Relaxed structures from a DFT study of Ag on Nb's site at the 1/2⟨111⟩ screw dislocation in Nb (Im-3m)

They can include metastable forms and reference structures, such as a clean host or a free molecule. Learned potentials proposed many of the starting structures, and made any amorphous part.

The host alone in the dipole's cell (Nb405), relaxed in PBEsol:
405
Lattice="20.0833 -20.8592 1.4861 20.0833 20.8592 -1.4861 0 0 8.5031" pbc="T T T"
Nb 20.99 17.399 -1.175
Nb 11.527 10.426 -0.655
Nb 27.617 10.427 -0.593
Nb 15.645 8.146 -0.403
Nb 23.689 8.08 -0.38
Nb 15.648 12.7 -0.422
Nb 23.69 12.772 -0.394
Nb 19.699 5.808 -0.262
Nb 19.711 10.424 -0.333
Nb 19.704 15.042 -0.294
Nb 23.645 3.387 -0.24
Nb 34.175 3.365 -0.151
Nb 15.62 3.591 -0.241
Nb 19.57 1.178 -0.067
Nb 6.013 5.88 -0.106
Nb 19.573 19.676 -0.13
Nb 15.473 -1.025 0.121
Nb 30.237 1.029 0.224
Nb 10.142 3.65 0.221
Nb 30.234 5.734 0.209
Nb 10.147 8.155 0.206
Nb 27.484 -3.616 0.392
Nb 36.981 -1.276 0.408
Nb 4.822 -1.022 0.353
Nb 26.309 8.071 0.441
Nb 26.31 12.783 0.427
Nb 14.277 5.873 0.534
Nb 14.278 10.423 0.451
Nb 11.457 -8.085 0.644
Nb 11.462 -3.385 0.558
Nb 26.293 3.367 0.585
Nb 18.362 8.13 0.621
Nb 22.372 10.425 0.585
Nb 18.366 12.718 0.604
Nb 22.359 15.099 0.624
Nb 32.935 1.031 0.701
Nb 8.775 1.328 0.714
Nb 36.82 3.387 0.676
Nb 4.668 3.598 0.686
Nb 22.357 5.753 0.653
Nb 18.322 17.317 0.713
Nb 31.622 -5.888 0.841
Nb 18.316 3.533 0.764
Nb 7.535 -5.726 0.917
Nb 22.242 1.089 0.862
Nb 14.212 1.311 0.86
Nb 26.169 -1.316 1.019
Nb 18.139 -1.093 1.017
Nb 32.846 5.721 0.962
Nb 8.76 5.883 1.038
Nb 22.065 -3.538 1.114
Nb 18.024 -5.757 1.225
Nb 35.713 -3.603 1.193
Nb 3.562 -3.392 1.203
Nb 31.606 -1.334 1.165
Nb 7.447 -1.037 1.178
Nb 28.925 8.08 1.235
Nb 18.022 -15.104 1.255
Nb 22.016 -12.723 1.275
Nb 18.009 -10.43 1.293
Nb 22.019 -8.134 1.258
Nb 26.104 -5.878 1.344
Nb 14.088 -3.372 1.294
Nb 28.92 3.38 1.321
Nb 12.904 8.155 1.34
Nb 12.908 12.694 1.322
Nb 26.103 -10.428 1.428
Nb 14.072 -8.076 1.438
Nb 25.002 10.426 1.438
Nb 14.072 -12.789 1.452
Nb 35.56 1.017 1.526
Nb 3.401 1.272 1.47
Nb 12.898 3.611 1.486
Nb 24.993 5.721 1.502
Nb 17.011 10.423 1.508
Nb 24.992 15.133 1.474
Nb 17.003 5.857 1.586
Nb 21.045 8.103 1.573
Nb 21.047 12.748 1.558
Nb 17.01 14.989 1.551
Nb 10.149 -10.432 1.683
Nb 30.234 -8.16 1.673
Nb 10.148 -5.739 1.67
Nb 30.239 -3.655 1.658
Nb 10.145 -1.034 1.655
Nb 20.987 3.453 1.704
Nb 20.99 17.399 1.659
Nb 24.908 1.02 1.757
Nb 16.892 1.268 1.823
Nb 7.389 3.617 1.793
Nb 20.811 -1.182 1.946
Nb 31.55 3.379 1.945
Nb 20.809 -19.681 2.009
Nb 34.369 -5.885 1.985
Nb 6.207 -3.37 2.03
Nb 31.542 8.079 2.007
Nb 20.682 -5.812 2.14
Nb 24.761 -3.595 2.12
Nb 16.737 -3.392 2.119
Nb 28.871 -1.329 2.136
Nb 12.847 -1.041 2.131
Nb 20.678 -15.047 2.173
Nb 20.67 -10.429 2.211
Nb 11.53 5.879 2.225
Nb 11.527 10.426 2.179
Nb 27.617 10.427 2.242
Nb 16.691 -12.777 2.273
Nb 24.733 -12.705 2.3
Nb 24.737 -8.151 2.282
Nb 16.692 -8.085 2.259
Nb 34.305 -1.32 2.279
Nb 2.158 -1.094 2.29
Nb 27.621 5.722 2.292
Nb 12.761 -5.727 2.421
Nb 38.224 1.089 2.423
Nb 6.077 1.315 2.434
Nb 15.645 8.146 2.431
Nb 15.648 12.7 2.413
Nb 23.69 12.772 2.44
Nb 12.764 -10.432 2.472
Nb 28.855 -10.43 2.534
Nb 28.851 -5.884 2.488
Nb 23.689 8.08 2.454
Nb 19.711 10.424 2.502
Nb 19.703 15.042 2.54
Nb 27.535 1.036 2.581
Nb 11.511 1.324 2.578
Nb 23.645 3.387 2.594
Nb 15.62 3.591 2.593
Nb 19.699 5.808 2.573
Nb 8.84 -8.084 2.707
Nb 34.175 3.365 2.683
Nb 6.013 5.88 2.729
Nb 19.573 19.676 2.705
Nb 8.831 -3.384 2.768
Nb 19.57 1.178 2.767
Nb 32.993 -3.622 2.92
Nb 23.49 -1.273 2.89
Nb 19.394 -3.457 3.008
Nb 15.473 -1.025 2.956
Nb 30.234 5.734 3.043
Nb 10.147 8.156 3.04
Nb 19.392 -17.404 3.054
Nb 19.337 -8.108 3.14
Nb 23.378 -5.862 3.127
Nb 30.237 1.029 3.058
Nb 10.142 3.65 3.055
Nb 15.39 -15.138 3.239
Nb 23.371 -14.994 3.162
Nb 19.334 -12.752 3.156
Nb 23.37 -10.428 3.205
Nb 15.389 -5.726 3.211
Nb 27.484 -3.616 3.227
Nb 36.981 -1.277 3.243
Nb 4.822 -1.022 3.187
Nb 15.38 -10.431 3.275
Nb 26.309 8.071 3.275
Nb 14.278 10.424 3.285
Nb 26.31 12.783 3.262
Nb 27.474 -12.699 3.39
Nb 27.478 -8.16 3.373
Nb 11.462 -3.385 3.392
Nb 26.293 3.367 3.419
Nb 14.277 5.873 3.369
Nb 22.372 10.425 3.42
Nb 18.366 12.718 3.438
Nb 11.457 -8.085 3.478
Nb 32.935 1.031 3.535
Nb 8.775 1.329 3.548
Nb 36.82 3.387 3.51
Nb 4.668 3.598 3.52
Nb 22.357 5.753 3.488
Nb 18.362 8.13 3.455
Nb 22.359 15.099 3.458
Nb 18.323 17.317 3.547
Nb 18.316 3.533 3.599
Nb 31.622 -5.887 3.676
Nb 22.242 1.089 3.696
Nb 14.212 1.311 3.694
Nb 7.535 -5.726 3.752
Nb 32.846 5.721 3.796
Nb 22.065 -3.538 3.949
Nb 26.169 -1.316 3.853
Nb 18.139 -1.093 3.851
Nb 8.76 5.883 3.872
Nb 22.059 -17.322 4
Nb 35.713 -3.603 4.027
Nb 3.562 -3.392 4.037
Nb 31.606 -1.334 3.999
Nb 7.447 -1.037 4.012
Nb 18.022 -15.104 4.089
Nb 22.016 -12.723 4.109
Nb 18.009 -10.43 4.128
Nb 22.019 -8.134 4.092
Nb 18.024 -5.757 4.059
Nb 14.088 -3.372 4.128
Nb 28.925 8.08 4.069
Nb 26.104 -5.878 4.179
Nb 28.92 3.38 4.155
Nb 12.903 8.155 4.174
Nb 12.908 12.694 4.157
Nb 14.072 -12.789 4.286
Nb 26.103 -10.428 4.262
Nb 14.072 -8.076 4.272
Nb 3.401 1.272 4.305
Nb 12.898 3.611 4.321
Nb 24.993 5.721 4.336
Nb 17.011 10.423 4.342
Nb 25.002 10.426 4.272
Nb 24.992 15.133 4.309
Nb 35.56 1.017 4.36
Nb 17.003 5.857 4.42
Nb 21.045 8.103 4.407
Nb 21.047 12.748 4.392
Nb 17.01 14.989 4.385
Nb 10.149 -10.432 4.517
Nb 30.234 -8.16 4.507
Nb 10.148 -5.739 4.504
Nb 30.239 -3.655 4.492
Nb 10.145 -1.034 4.489
Nb 20.987 3.453 4.539
Nb 20.99 17.399 4.493
Nb 24.908 1.02 4.591
Nb 7.389 3.617 4.627
Nb 16.892 1.268 4.657
Nb 20.809 -19.681 4.843
Nb 34.369 -5.885 4.819
Nb 20.811 -1.182 4.78
Nb 31.55 3.379 4.779
Nb 31.542 8.079 4.841
Nb 6.207 -3.37 4.864
Nb 20.678 -15.047 5.007
Nb 20.67 -10.429 5.046
Nb 20.682 -5.812 4.975
Nb 24.761 -3.596 4.954
Nb 16.737 -3.392 4.953
Nb 28.871 -1.329 4.97
Nb 12.847 -1.041 4.966
Nb 11.526 10.426 5.014
Nb 16.691 -12.777 5.107
Nb 24.733 -12.705 5.135
Nb 24.737 -8.151 5.117
Nb 16.692 -8.085 5.093
Nb 34.305 -1.32 5.113
Nb 2.158 -1.094 5.124
Nb 27.621 5.722 5.127
Nb 11.53 5.879 5.059
Nb 27.617 10.427 5.076
Nb 15.648 12.7 5.247
Nb 12.764 -10.432 5.306
Nb 28.851 -5.884 5.322
Nb 12.761 -5.727 5.255
Nb 38.224 1.089 5.258
Nb 6.077 1.315 5.268
Nb 15.645 8.146 5.265
Nb 23.689 8.08 5.289
Nb 19.711 10.424 5.336
Nb 23.69 12.772 5.275
Nb 28.855 -10.43 5.368
Nb 27.535 1.036 5.416
Nb 11.511 1.324 5.412
Nb 23.645 3.387 5.428
Nb 15.62 3.591 5.428
Nb 19.699 5.808 5.407
Nb 19.704 15.042 5.375
Nb 8.84 -8.084 5.541
Nb 34.175 3.365 5.517
Nb 19.573 19.676 5.539
Nb 8.831 -3.384 5.602
Nb 19.57 1.178 5.601
Nb 6.013 5.88 5.563
Nb 23.49 -1.273 5.725
Nb 32.993 -3.622 5.755
Nb 19.394 -3.458 5.843
Nb 15.473 -1.025 5.79
Nb 19.392 -17.404 5.889
Nb 30.237 1.029 5.892
Nb 10.142 3.65 5.889
Nb 30.234 5.734 5.877
Nb 10.147 8.156 5.874
Nb 23.371 -14.994 5.996
Nb 19.334 -12.752 5.99
Nb 23.37 -10.428 6.039
Nb 19.337 -8.108 5.975
Nb 23.378 -5.862 5.961
Nb 15.389 -5.726 6.045
Nb 4.822 -1.022 6.021
Nb 15.39 -15.138 6.073
Nb 15.38 -10.431 6.11
Nb 27.484 -3.616 6.061
Nb 36.981 -1.276 6.077
Nb 26.309 8.071 6.11
Nb 14.278 10.424 6.12
Nb 26.31 12.783 6.096
Nb 27.474 -12.699 6.225
Nb 27.478 -8.16 6.207
Nb 11.462 -3.385 6.226
Nb 14.277 5.873 6.203
Nb 11.457 -8.085 6.313
Nb 26.293 3.367 6.254
Nb 36.82 3.387 6.344
Nb 22.357 5.753 6.322
Nb 18.362 8.13 6.29
Nb 22.372 10.425 6.254
Nb 18.366 12.718 6.273
Nb 22.359 15.099 6.293
Nb 32.935 1.031 6.37
Nb 8.775 1.328 6.382
Nb 18.316 3.533 6.433
Nb 4.668 3.598 6.355
Nb 18.323 17.317 6.382
Nb 31.622 -5.888 6.51
Nb 22.242 1.089 6.53
Nb 14.212 1.311 6.529
Nb 7.535 -5.726 6.586
Nb 32.846 5.721 6.63
Nb 26.169 -1.316 6.688
Nb 18.139 -1.093 6.686
Nb 8.76 5.883 6.706
Nb 22.059 -17.322 6.835
Nb 22.065 -3.538 6.783
Nb 31.606 -1.334 6.833
Nb 7.447 -1.037 6.847
Nb 18.022 -15.104 6.923
Nb 22.016 -12.723 6.943
Nb 22.019 -8.134 6.926
Nb 18.024 -5.757 6.894
Nb 35.713 -3.602 6.861
Nb 3.562 -3.392 6.872
Nb 28.925 8.08 6.903
Nb 18.009 -10.43 6.962
Nb 26.104 -5.878 7.013
Nb 14.088 -3.372 6.962
Nb 28.92 3.38 6.99
Nb 12.903 8.155 7.009
Nb 12.908 12.694 6.991
Nb 14.072 -12.789 7.12
Nb 26.103 -10.428 7.097
Nb 14.072 -8.076 7.106
Nb 3.401 1.272 7.139
Nb 25.002 10.426 7.106
Nb 24.992 15.133 7.143
Nb 35.56 1.017 7.195
Nb 12.898 3.611 7.155
Nb 24.993 5.721 7.171
Nb 21.045 8.103 7.241
Nb 17.011 10.423 7.177
Nb 21.047 12.748 7.226
Nb 17.01 14.989 7.22
Nb 30.234 -8.16 7.342
Nb 10.148 -5.739 7.339
Nb 30.239 -3.655 7.327
Nb 10.145 -1.034 7.324
Nb 17.003 5.857 7.255
Nb 10.149 -10.432 7.351
Nb 24.908 1.02 7.426
Nb 20.987 3.453 7.373
Nb 16.892 1.268 7.491
Nb 7.389 3.617 7.461
Nb 20.811 -1.182 7.614
Nb 31.55 3.379 7.614
Nb 20.809 -19.681 7.677
Nb 34.369 -5.885 7.653
Nb 6.207 -3.37 7.699
Nb 31.542 8.079 7.675
Nb 20.678 -15.047 7.841
Nb 20.682 -5.812 7.809
Nb 24.761 -3.595 7.789
Nb 16.737 -3.392 7.788
Nb 28.871 -1.329 7.804
Nb 12.847 -1.041 7.8
Nb 16.691 -12.777 7.942
Nb 20.67 -10.429 7.88
Nb 16.692 -8.085 7.927
Nb 34.305 -1.32 7.948
Nb 11.53 5.879 7.894
Nb 24.733 -12.705 7.969
Nb 24.737 -8.151 7.951
Nb 2.158 -1.094 7.958
Nb 27.621 5.722 7.961
Nb 12.764 -10.432 8.14
Nb 12.761 -5.727 8.089
Nb 38.224 1.089 8.092
Nb 6.077 1.315 8.103
Nb 28.855 -10.43 8.202
Nb 28.851 -5.884 8.157
Nb 11.511 1.324 8.247
Nb 27.535 1.036 8.25
Nb 8.84 -8.084 8.375
Nb 8.831 -3.384 8.437
Nb 32.993 -3.622 8.589
Nb 23.49 -1.273 8.559
Nb 19.392 -17.404 8.723
Nb 19.394 -3.458 8.677
Nb 23.371 -14.994 8.831
Nb 19.334 -12.753 8.824
Nb 19.337 -8.108 8.809
Nb 23.378 -5.862 8.796
Nb 15.39 -15.138 8.907
Nb 15.38 -10.431 8.944
Nb 23.37 -10.428 8.874
Nb 15.389 -5.726 8.88
Nb 27.478 -8.16 9.042
Nb 27.474 -12.699 9.059
Nb 22.059 -17.322 9.669

The defect in the dipole's cell (AgNb404), relaxed in PBEsol with the first 222 atoms held:
405
Lattice="20.0833 -20.8592 1.4861 20.0833 20.8592 -1.4861 0 0 8.5031" pbc="T T T"
Nb 20.99 17.399 -1.175
Nb 11.526 10.426 -0.655
Nb 15.645 8.146 -0.403
Nb 15.648 12.7 -0.422
Nb 19.699 5.807 -0.261
Nb 19.711 10.424 -0.332
Nb 19.703 15.042 -0.294
Nb 15.62 3.591 -0.241
Nb 19.57 1.177 -0.067
Nb 6.013 5.881 -0.106
Nb 19.572 19.676 -0.13
Nb 15.473 -1.025 0.122
Nb 10.142 3.651 0.221
Nb 10.147 8.156 0.206
Nb 27.484 -3.616 0.392
Nb 4.822 -1.022 0.353
Nb 14.277 5.873 0.534
Nb 14.278 10.423 0.451
Nb 18.362 8.129 0.621
Nb 18.365 12.718 0.604
Nb 22.359 15.099 0.624
Nb 8.775 1.329 0.714
Nb 4.669 3.598 0.686
Nb 18.322 17.317 0.713
Nb 31.622 -5.887 0.841
Nb 18.316 3.533 0.764
Nb 22.243 1.089 0.862
Nb 14.212 1.311 0.86
Nb 18.139 -1.093 1.017
Nb 8.76 5.883 1.038
Nb 22.065 -3.538 1.114
Nb 35.714 -3.602 1.193
Nb 3.562 -3.392 1.203
Nb 7.447 -1.036 1.178
Nb 22.019 -8.134 1.258
Nb 26.105 -5.878 1.344
Nb 12.903 8.155 1.34
Nb 12.908 12.694 1.323
Nb 26.103 -10.428 1.428
Nb 3.401 1.272 1.47
Nb 12.898 3.611 1.486
Nb 17.011 10.423 1.508
Nb 17.003 5.857 1.586
Nb 21.047 12.747 1.558
Nb 17.01 14.989 1.551
Nb 30.235 -8.16 1.673
Nb 30.24 -3.655 1.658
Nb 10.145 -1.034 1.655
Nb 20.987 3.453 1.705
Nb 20.99 17.399 1.659
Nb 16.892 1.268 1.823
Nb 7.389 3.617 1.793
Nb 20.811 -1.182 1.946
Nb 20.809 -19.681 2.008
Nb 34.369 -5.885 1.985
Nb 20.682 -5.812 2.14
Nb 24.762 -3.595 2.12
Nb 12.847 -1.041 2.131
Nb 11.53 5.879 2.225
Nb 11.526 10.426 2.18
Nb 24.733 -12.705 2.3
Nb 24.736 -8.151 2.282
Nb 2.158 -1.094 2.29
Nb 6.077 1.315 2.434
Nb 15.645 8.146 2.431
Nb 15.648 12.7 2.413
Nb 28.855 -10.43 2.534
Nb 28.852 -5.884 2.488
Nb 19.711 10.424 2.502
Nb 19.703 15.042 2.541
Nb 11.511 1.324 2.578
Nb 15.62 3.591 2.593
Nb 19.699 5.807 2.573
Nb 6.013 5.881 2.729
Nb 19.572 19.676 2.705
Nb 19.57 1.177 2.767
Nb 32.993 -3.622 2.92
Nb 23.49 -1.273 2.89
Nb 19.394 -3.457 3.008
Nb 15.473 -1.025 2.956
Nb 10.147 8.156 3.04
Nb 23.378 -5.862 3.127
Nb 10.142 3.651 3.055
Nb 23.371 -14.994 3.162
Nb 23.37 -10.428 3.205
Nb 27.484 -3.616 3.227
Nb 4.822 -1.022 3.187
Nb 14.278 10.423 3.285
Nb 27.473 -12.699 3.39
Nb 27.478 -8.159 3.373
Nb 14.277 5.873 3.369
Nb 18.365 12.718 3.439
Nb 8.775 1.329 3.548
Nb 4.669 3.598 3.52
Nb 18.362 8.129 3.456
Nb 22.359 15.099 3.459
Nb 18.322 17.317 3.547
Nb 18.316 3.533 3.599
Nb 31.622 -5.887 3.676
Nb 22.243 1.089 3.696
Nb 14.212 1.311 3.694
Nb 22.065 -3.538 3.949
Nb 18.139 -1.093 3.851
Nb 8.76 5.883 3.872
Nb 22.059 -17.322 4
Nb 35.714 -3.602 4.027
Nb 3.562 -3.392 4.038
Nb 7.447 -1.036 4.012
Nb 22.019 -8.134 4.092
Nb 26.105 -5.878 4.179
Nb 12.903 8.155 4.175
Nb 12.908 12.694 4.157
Nb 26.103 -10.428 4.262
Nb 3.401 1.272 4.305
Nb 12.898 3.611 4.321
Nb 17.011 10.423 4.342
Nb 17.003 5.857 4.421
Nb 21.047 12.747 4.392
Nb 17.01 14.989 4.386
Nb 30.235 -8.16 4.508
Nb 30.24 -3.655 4.492
Nb 10.145 -1.034 4.489
Nb 20.987 3.453 4.539
Nb 20.99 17.399 4.494
Nb 7.389 3.617 4.627
Nb 16.892 1.268 4.657
Nb 20.809 -19.681 4.843
Nb 34.369 -5.885 4.819
Nb 20.811 -1.182 4.78
Nb 20.682 -5.812 4.975
Nb 24.762 -3.596 4.954
Nb 12.847 -1.041 4.966
Nb 11.526 10.426 5.014
Nb 24.733 -12.705 5.135
Nb 24.736 -8.151 5.116
Nb 2.158 -1.094 5.124
Nb 11.53 5.879 5.059
Nb 15.648 12.7 5.247
Nb 28.852 -5.884 5.322
Nb 6.077 1.315 5.268
Nb 15.645 8.146 5.265
Nb 19.711 10.424 5.336
Nb 28.855 -10.43 5.368
Nb 11.511 1.324 5.412
Nb 15.62 3.591 5.428
Nb 19.699 5.807 5.407
Nb 19.703 15.042 5.375
Nb 19.572 19.676 5.539
Nb 19.57 1.177 5.602
Nb 6.013 5.881 5.563
Nb 23.49 -1.273 5.725
Nb 32.993 -3.622 5.755
Nb 19.394 -3.457 5.843
Nb 15.473 -1.025 5.79
Nb 10.142 3.651 5.89
Nb 10.147 8.156 5.874
Nb 23.371 -14.994 5.996
Nb 23.37 -10.427 6.039
Nb 23.378 -5.862 5.961
Nb 4.822 -1.022 6.022
Nb 27.484 -3.616 6.061
Nb 14.278 10.423 6.12
Nb 27.473 -12.699 6.225
Nb 27.478 -8.159 6.207
Nb 14.277 5.873 6.203
Nb 18.362 8.129 6.29
Nb 18.365 12.718 6.273
Nb 22.359 15.099 6.293
Nb 8.775 1.329 6.382
Nb 18.316 3.533 6.433
Nb 4.669 3.598 6.355
Nb 18.322 17.317 6.382
Nb 31.622 -5.887 6.51
Nb 22.243 1.089 6.53
Nb 14.212 1.311 6.529
Nb 18.139 -1.093 6.686
Nb 8.76 5.883 6.706
Nb 22.059 -17.322 6.834
Nb 22.065 -3.538 6.783
Nb 7.447 -1.036 6.847
Nb 22.019 -8.134 6.926
Nb 35.714 -3.602 6.861
Nb 3.562 -3.392 6.872
Nb 26.105 -5.878 7.013
Nb 12.903 8.155 7.009
Nb 12.908 12.694 6.991
Nb 26.103 -10.428 7.097
Nb 3.401 1.272 7.139
Nb 12.898 3.611 7.155
Nb 17.011 10.423 7.177
Nb 21.047 12.747 7.226
Nb 17.01 14.989 7.22
Nb 30.235 -8.16 7.342
Nb 30.24 -3.655 7.327
Nb 10.145 -1.034 7.324
Nb 17.003 5.857 7.255
Nb 20.987 3.453 7.373
Nb 16.892 1.268 7.491
Nb 7.389 3.617 7.461
Nb 20.811 -1.182 7.614
Nb 20.809 -19.681 7.677
Nb 34.369 -5.885 7.653
Nb 20.682 -5.812 7.809
Nb 24.762 -3.595 7.789
Nb 12.847 -1.041 7.8
Nb 11.53 5.879 7.894
Nb 24.733 -12.705 7.969
Nb 24.736 -8.151 7.951
Nb 2.158 -1.094 7.958
Nb 6.077 1.315 8.103
Nb 28.855 -10.43 8.202
Nb 28.852 -5.884 8.157
Nb 11.511 1.324 8.247
Nb 32.993 -3.622 8.589
Nb 23.49 -1.273 8.559
Nb 19.394 -3.457 8.677
Nb 23.371 -14.994 8.831
Nb 23.378 -5.862 8.795
Nb 23.37 -10.427 8.874
Nb 27.478 -8.159 9.042
Nb 27.473 -12.699 9.059
Nb 22.059 -17.322 9.669
Nb 27.616 10.422 -0.603
Nb 23.677 8.08 -0.377
Nb 23.689 12.775 -0.398
Nb 34.169 3.387 -0.142
Nb 30.24 1.04 0.227
Nb 30.213 5.725 0.217
Nb 36.978 -1.275 0.41
Nb 26.309 8.073 0.424
Nb 26.31 12.78 0.419
Nb 11.458 -8.106 0.646
Nb 11.462 -3.39 0.558
Nb 26.293 3.37 0.577
Nb 22.369 10.429 0.583
Nb 32.934 1.044 0.707
Nb 36.82 3.388 0.685
Nb 22.354 5.75 0.651
Nb 7.54 -5.731 0.91
Nb 26.171 -1.314 1.017
Nb 32.844 5.751 0.959
Nb 18.022 -5.758 1.227
Nb 31.605 -1.331 1.162
Nb 28.912 8.081 1.221
Nb 18.032 -15.108 1.262
Nb 22.02 -12.723 1.278
Nb 18.018 -10.425 1.302
Nb 14.086 -3.375 1.294
Nb 28.911 3.374 1.328
Nb 14.064 -8.097 1.444
Nb 24.997 10.429 1.43
Nb 14.154 -12.785 1.488
Nb 35.555 1.024 1.531
Nb 24.989 5.721 1.494
Nb 24.994 15.132 1.473
Nb 21.045 8.103 1.572
Nb 10.13 -10.425 1.69
Nb 10.15 -5.749 1.67
Nb 24.911 1.021 1.754
Nb 31.55 3.409 1.942
Nb 6.209 -3.372 2.031
Nb 31.538 8.08 2.021
Nb 16.735 -3.393 2.12
Nb 28.873 -1.324 2.128
Nb 20.683 -15.049 2.176
Nb 20.675 -10.427 2.215
Nb 27.62 10.418 2.227
Nb 16.732 -12.776 2.297
Nb 16.692 -8.086 2.267
Nb 34.301 -1.316 2.28
Nb 27.621 5.732 2.278
Nb 12.76 -5.737 2.422
Nb 38.221 1.088 2.426
Nb 23.686 8.081 2.448
Nb 23.692 12.776 2.436
Nb 12.763 -10.459 2.468
Nb 27.54 1.038 2.576
Nb 23.646 3.384 2.589
Nb 8.832 -8.077 2.711
Nb 34.176 3.37 2.696
Nb 8.833 -3.386 2.768
Nb 19.391 -17.406 3.06
Nb 19.336 -8.106 3.147
Nb 30.241 1.042 3.062
Nb 30.235 5.751 3.051
Nb 15.388 -15.129 3.249
Nb 19.339 -12.752 3.162
Nb 15.386 -5.731 3.215
Nb 36.978 -1.276 3.243
Nb 15.377 -10.436 3.286
Nb 26.287 8.072 3.269
Nb 26.315 12.776 3.259
Nb 11.461 -3.391 3.394
Nb 26.298 3.374 3.415
Nb 22.368 10.427 3.415
Nb 11.455 -8.112 3.471
Nb 32.93 1.047 3.541
Nb 36.817 3.394 3.516
Nb 22.353 5.752 3.484
Nb 7.539 -5.731 3.749
Nb 32.846 5.738 3.795
Nb 26.171 -1.315 3.851
Nb 31.605 -1.329 3.996
Nb 18.03 -15.11 4.102
Nb 22.021 -12.723 4.111
Nb 18.017 -10.423 4.141
Nb 18.022 -5.756 4.062
Nb 14.087 -3.374 4.128
Nb 28.921 3.385 4.147
Nb 28.93 8.08 4.059
Nb 14.067 -12.787 4.302
Nb 14.074 -8.076 4.285
Nb 24.983 5.715 4.325
Nb 24.994 10.433 4.261
Nb 24.994 15.132 4.308
Nb 35.556 1.022 4.366
Nb 21.039 8.103 4.406
Nb 10.151 -10.448 4.523
Nb 10.152 -5.749 4.505
Nb 24.912 1.021 4.588
Nb 31.552 3.408 4.792
Nb 31.545 8.079 4.832
Nb 6.208 -3.37 4.864
Nb 20.682 -15.048 5.011
Nb 16.736 -3.391 4.954
Nb 28.872 -1.323 4.962
Nb 16.713 -12.776 5.118
Nb 20.675 -10.427 5.051
Nb 16.689 -8.091 5.098
Nb 34.3 -1.317 5.114
Nb 27.622 5.73 5.12
Nb 27.621 10.42 5.069
Nb 12.765 -10.448 5.304
Nb 12.757 -5.737 5.257
Nb 38.221 1.088 5.261
Nb 23.685 8.08 5.283
Nb 23.691 12.774 5.27
Nb 27.541 1.042 5.411
Nb 23.645 3.386 5.423
Nb 8.84 -8.086 5.531
Nb 34.186 3.361 5.517
Nb 8.833 -3.387 5.603
Nb 19.39 -17.408 5.893
Nb 30.237 1.04 5.895
Nb 30.235 5.764 5.888
Nb 19.337 -12.752 5.999
Nb 19.335 -8.104 5.979
Nb 15.39 -15.125 6.094
Nb 15.378 -10.44 6.129
Nb 15.386 -5.729 6.051
Nb 36.978 -1.275 6.077
Nb 26.272 8.071 6.092
Nb 26.311 12.781 6.09
Nb 11.462 -3.391 6.227
Nb 26.295 3.37 6.248
Nb 11.46 -8.112 6.324
Nb 22.353 5.751 6.32
Nb 22.367 10.428 6.252
Nb 32.931 1.041 6.375
Nb 36.822 3.389 6.354
Nb 7.539 -5.731 6.584
Nb 32.869 5.711 6.628
Nb 26.171 -1.314 6.685
Nb 31.603 -1.331 6.83
Nb 18.027 -15.106 6.933
Nb 22.016 -12.723 6.944
Nb 18.022 -5.757 6.897
Nb 28.846 8.083 6.875
Nb 18.013 -10.428 6.972
Nb 14.086 -3.373 6.964
Nb 28.928 3.403 6.984
Nb 14.081 -12.786 7.143
Nb 14.083 -8.066 7.104
Nb 24.993 10.431 7.1
Nb 24.994 15.132 7.142
Nb 35.555 1.021 7.204
Nb 24.982 5.717 7.165
Nb 21.04 8.103 7.238
Nb 10.148 -5.75 7.34
Nb 10.152 -10.46 7.357
Nb 24.911 1.021 7.423
Nb 31.551 3.4 7.618
Nb 6.209 -3.372 7.699
Ag 31.548 8.075 7.676
Nb 20.681 -15.05 7.844
Nb 16.736 -3.392 7.787
Nb 28.872 -1.323 7.797
Nb 20.673 -10.426 7.883
Nb 16.693 -8.086 7.937
Nb 34.301 -1.317 7.95
Nb 16.691 -12.776 7.963
Nb 27.619 5.728 7.952
Nb 12.786 -10.42 8.136
Nb 12.759 -5.736 8.092
Nb 38.222 1.088 8.095
Nb 27.541 1.041 8.241
Nb 23.644 3.385 8.259
Nb 8.85 -8.106 8.372
Nb 8.834 -3.387 8.437
Nb 19.392 -17.406 8.728
Nb 19.346 -12.752 8.823
Nb 19.338 -8.105 8.814
Nb 15.393 -15.13 8.924
Nb 15.385 -5.73 8.889
Nb 15.382 -10.435 8.959
